Relaxed structures: Im-3m Na(110) on Pm-3n Nb3Sn(110)

6 cells of Na(110) on 2 of Nb3Sn(110), with [1-1-1] along [1-10]; the film is strained by +3.3% and +3.3% in the plane and −2.4% along its normal. The learned potential PET-MAD placed the film on the substrate, for up to three pairs of terminations. DFT then relaxed up to 6 Å on each side of the interface, with the rest of the substrate held and the rest of the film rigid, and the same atoms of each slab alone.

The interface (Na24Nb48Sn16), relaxed in r2SCAN+rVV10:
88
Lattice="0 7.4828 0 -10.5823 0 0 0 0 38.4" pbc="T T F"
Nb -5.295 4.546 6.935
Nb -0.003 4.546 6.935
Nb -7.939 6.701 6.937
Nb -2.647 6.701 6.937
Nb -9.257 1.867 7.847
Nb -6.625 1.878 7.843
Nb -3.966 1.867 7.847
Nb -1.334 1.878 7.843
Nb -7.936 4.749 8.469
Nb -2.645 4.749 8.469
Nb -10.58 6.484 8.468
Nb -5.289 6.484 8.468
Sn -10.581 3.761 9.654
Sn -5.29 3.761 9.654
Sn -7.932 7.462 9.659
Sn -2.641 7.462 9.659
Nb -10.579 0.925 10.431
Nb -5.288 0.925 10.431
Nb -7.937 2.818 10.429
Nb -2.646 2.818 10.429
Nb -9.257 5.612 11.45
Nb -6.611 5.61 11.45
Nb -3.965 5.612 11.45
Nb -1.32 5.61 11.45
Nb -7.937 0.935 12.356
Nb -2.646 0.935 12.356
Nb -5.291 2.806 12.356
Nb 0 2.806 12.356
Sn -5.291 0 13.292
Sn 0 0 13.292
Sn -7.937 3.741 13.292
Sn -2.646 3.741 13.292
Nb -5.291 4.677 14.227
Nb 0 4.677 14.227
Nb -7.937 6.548 14.227
Nb -2.646 6.548 14.227
Nb -9.259 1.871 15.162
Nb -6.614 1.871 15.162
Nb -3.968 1.871 15.162
Nb -1.323 1.871 15.162
Nb -7.949 4.687 16.108
Nb -2.636 4.681 16.107
Nb -10.581 6.531 16.11
Nb -5.295 6.553 16.101
Sn -5.293 3.775 16.964
Sn -0.001 3.752 17.006
Sn -7.942 7.466 16.991
Sn -2.643 7.458 16.983
Nb -5.288 1.028 17.953
Nb -0.005 0.998 18.002
Nb -7.925 2.731 17.978
Nb -2.66 2.72 17.966
Nb -9.257 5.608 18.92
Nb -6.606 5.623 18.897
Nb -3.975 5.617 18.893
Nb -1.336 5.6 18.918
Nb -2.635 0.76 19.75
Nb -5.3 2.997 19.706
Nb -7.956 0.796 19.759
Nb 0.001 2.911 19.776
Sn -5.296 0.149 20.706
Sn -7.929 3.643 20.74
Sn -2.663 3.612 20.723
Sn -0.005 0.076 20.779
Na -0.101 4.901 22.347
Na -7.484 6.193 22.384
Na -3.453 5.953 22.479
Na -5.468 2.499 22.896
Na -1.9 1.617 22.986
Na -9.018 1.792 22.985
Na -7.262 4.715 25.644
Na -0.153 6.623 25.551
Na -3.595 3.941 25.715
Na -3.752 0.163 25.796
Na -7.208 0.981 25.883
Na -0.148 2.875 25.922
Na -8.972 0.088 28.667
Na -1.917 1.335 28.667
Na -5.444 2.582 28.667
Na -8.972 3.829 28.667
Na -1.917 5.077 28.667
Na -5.444 6.324 28.667
Na -3.68 0.092 31.551
Na -7.208 1.339 31.551
Na -0.153 2.586 31.551
Na -3.68 3.834 31.551
Na -7.208 5.081 31.551
Na -0.153 6.328 31.551

The strained slab of Im-3m Na(110) alone (Na24), relaxed in r2SCAN+rVV10:
24
Lattice="0 7.4828 0 -10.5823 0 0 0 0 22.4" pbc="T T F"
Na -8.976 0.077 6.958
Na -1.926 1.317 6.954
Na -5.447 2.575 6.953
Na -8.976 3.818 6.963
Na -1.924 5.057 6.953
Na -5.444 6.317 6.966
Na -3.683 0.085 9.703
Na -7.214 1.332 9.695
Na -0.165 2.567 9.696
Na -3.693 3.826 9.696
Na -7.218 5.073 9.7
Na -0.162 6.309 9.693
Na -8.979 0.077 12.625
Na -1.924 1.324 12.625
Na -5.451 2.571 12.625
Na -8.979 3.818 12.625
Na -1.924 5.066 12.625
Na -5.451 6.313 12.625
Na -3.687 0.081 15.509
Na -7.215 1.328 15.509
Na -0.16 2.575 15.509
Na -3.687 3.822 15.509
Na -7.215 5.07 15.509
Na -0.16 6.317 15.509

The interface (Na24Nb48Sn16), relaxed in r2SCAN+rVV10:
88
Lattice="0 7.4828 0 -10.5823 0 0 0 0 38.4" pbc="T T F"
Sn -7.941 3.77 7.079
Sn -2.65 3.77 7.079
Sn -5.291 7.459 7.073
Sn 0.001 7.459 7.073
Nb -5.297 4.586 7.987
Nb -0.006 4.586 7.987
Nb -7.937 6.643 7.988
Nb -2.646 6.643 7.988
Nb -9.262 1.871 8.93
Nb -6.612 1.873 8.927
Nb -3.971 1.871 8.93
Nb -1.321 1.873 8.927
Nb -7.939 4.749 9.828
Nb -2.648 4.749 9.828
Nb -5.295 6.478 9.823
Nb -0.004 6.478 9.823
Sn -7.936 0.012 10.799
Sn -2.645 0.012 10.799
Sn -5.294 3.731 10.799
Sn -0.003 3.731 10.799
Nb -5.292 0.929 11.679
Nb -0.001 0.929 11.679
Nb -7.94 2.816 11.678
Nb -2.649 2.816 11.678
Nb -9.259 5.612 12.638
Nb -6.614 5.612 12.638
Nb -3.968 5.612 12.638
Nb -1.323 5.612 12.638
Nb -7.937 0.935 13.574
Nb -2.646 0.935 13.574
Nb -5.291 2.806 13.574
Nb 0 2.806 13.574
Sn -5.291 0 14.509
Sn 0 0 14.509
Sn -7.937 3.741 14.509
Sn -2.646 3.741 14.509
Nb -5.291 4.677 15.444
Nb 0 4.677 15.444
Nb -7.937 6.548 15.444
Nb -2.646 6.548 15.444
Nb -9.255 1.866 16.339
Nb -6.615 1.871 16.346
Nb -3.975 1.876 16.339
Nb -1.324 1.871 16.325
Nb -7.955 4.679 17.327
Nb -2.649 4.692 17.334
Nb -5.276 6.544 17.326
Nb -0.001 6.53 17.334
Sn -7.927 0.015 18.168
Sn -2.672 0.066 18.176
Sn -10.559 3.675 18.176
Sn -5.305 3.726 18.168
Nb -0.007 0.932 19.323
Nb -2.642 2.809 19.326
Nb -5.339 0.987 19.416
Nb -7.893 2.753 19.414
Nb -1.326 5.612 19.883
Nb -9.246 5.553 20.016
Nb -6.616 5.612 20.024
Nb -3.985 5.669 20.015
Nb -8.224 0.692 20.897
Nb -2.711 0.928 20.916
Nb -10.531 2.81 20.915
Nb -5.014 3.047 20.897
Na -2.157 4.011 22.665
Na -0.499 7.214 22.675
Na -5.369 0.606 22.808
Na -7.884 3.153 22.791
Na -4.98 5.142 23.281
Na -8.239 6.089 23.283
Na -3.147 2.164 25.287
Na -9.939 1.415 25.359
Na -10.188 4.904 25.807
Na -2.961 6.16 25.836
Na -6.512 3.586 25.94
Na -6.596 7.402 25.994
Na -4.795 1.15 28.647
Na -8.322 2.397 28.647
Na -1.268 3.644 28.647
Na -4.795 4.891 28.647
Na -8.322 6.139 28.647
Na -1.268 7.386 28.647
Na -10.086 1.154 31.531
Na -3.031 2.401 31.531
Na -6.559 3.648 31.531
Na -10.086 4.895 31.531
Na -3.031 6.143 31.531
Na -6.559 7.39 31.531

The interface (Na24Nb48Sn16), relaxed in r2SCAN+rVV10:
88
Lattice="0 7.4828 0 -10.5823 0 0 0 0 38.4" pbc="T T F"
Sn -5.292 7.468 6.707
Sn 0 7.468 6.707
Nb -7.938 6.74 7.695
Nb -2.646 6.74 7.695
Nb -10.578 4.641 7.75
Nb -5.287 4.641 7.75
Nb -9.265 1.853 8.634
Nb -6.609 1.856 8.632
Nb -3.974 1.853 8.634
Nb -1.318 1.856 8.632
Nb -7.939 4.736 9.328
Nb -2.647 4.736 9.328
Nb -5.294 6.48 9.462
Nb -0.002 6.48 9.462
Sn -5.292 3.742 10.484
Sn -0.001 3.742 10.484
Sn -7.937 7.477 10.481
Sn -2.646 7.477 10.481
Nb -5.292 0.944 11.323
Nb 0 0.944 11.323
Nb -7.939 2.832 11.304
Nb -2.648 2.832 11.304
Nb -9.259 5.612 12.292
Nb -6.614 5.612 12.292
Nb -3.968 5.612 12.292
Nb -1.323 5.612 12.292
Nb -7.937 0.935 13.227
Nb -2.646 0.935 13.227
Nb -5.291 2.806 13.227
Nb 0 2.806 13.227
Sn -5.291 0 14.162
Sn 0 0 14.162
Sn -7.937 3.741 14.162
Sn -2.646 3.741 14.162
Nb -5.291 4.677 15.098
Nb 0 4.677 15.098
Nb -7.937 6.548 15.098
Nb -2.646 6.548 15.098
Nb -9.263 1.871 16.015
Nb -6.613 1.873 16.001
Nb -3.971 1.87 16.015
Nb -1.327 1.867 16.008
Nb -7.946 4.705 16.959
Nb -2.656 4.69 16.971
Nb -5.297 6.552 16.96
Nb 0 6.562 16.978
Sn -7.947 0.019 17.844
Sn -2.641 0.01 17.848
Sn -5.299 3.748 17.836
Sn -0.006 3.736 17.833
Nb -7.967 2.782 18.879
Nb -2.622 2.753 18.893
Nb -10.571 0.98 19.029
Nb -5.321 1.019 18.979
Nb -3.943 5.597 19.709
Nb -1.298 5.618 19.691
Nb -9.282 5.651 19.717
Nb -6.6 5.674 19.716
Nb -3.046 0.858 20.564
Nb -7.869 0.956 20.572
Nb -10.543 3.106 20.598
Nb -5.259 3.128 20.604
Sn -7.882 3.764 21.608
Sn -2.606 3.594 21.684
Na -0.405 0.443 22.306
Na -4.696 5.561 22.87
Na -5.21 1.358 23.146
Na -0.25 4.908 23.186
Na -7.878 6.342 23.213
Na -8.492 2.195 24.029
Na -2.348 2.565 24.962
Na -2.738 6.269 25.905
Na -5.968 3.702 26.018
Na -10.035 0.534 26.225
Na -6.319 7.387 26.243
Na -9.637 4.511 26.367
Na -4.486 0.976 28.99
Na -8.013 2.223 28.99
Na -0.958 3.47 28.99
Na -4.486 4.717 28.99
Na -8.013 5.964 28.99
Na -0.958 7.211 28.99
Na -9.777 0.98 31.875
Na -2.722 2.227 31.875
Na -6.249 3.474 31.875
Na -9.777 4.721 31.875
Na -2.722 5.968 31.875
Na -6.249 7.215 31.875
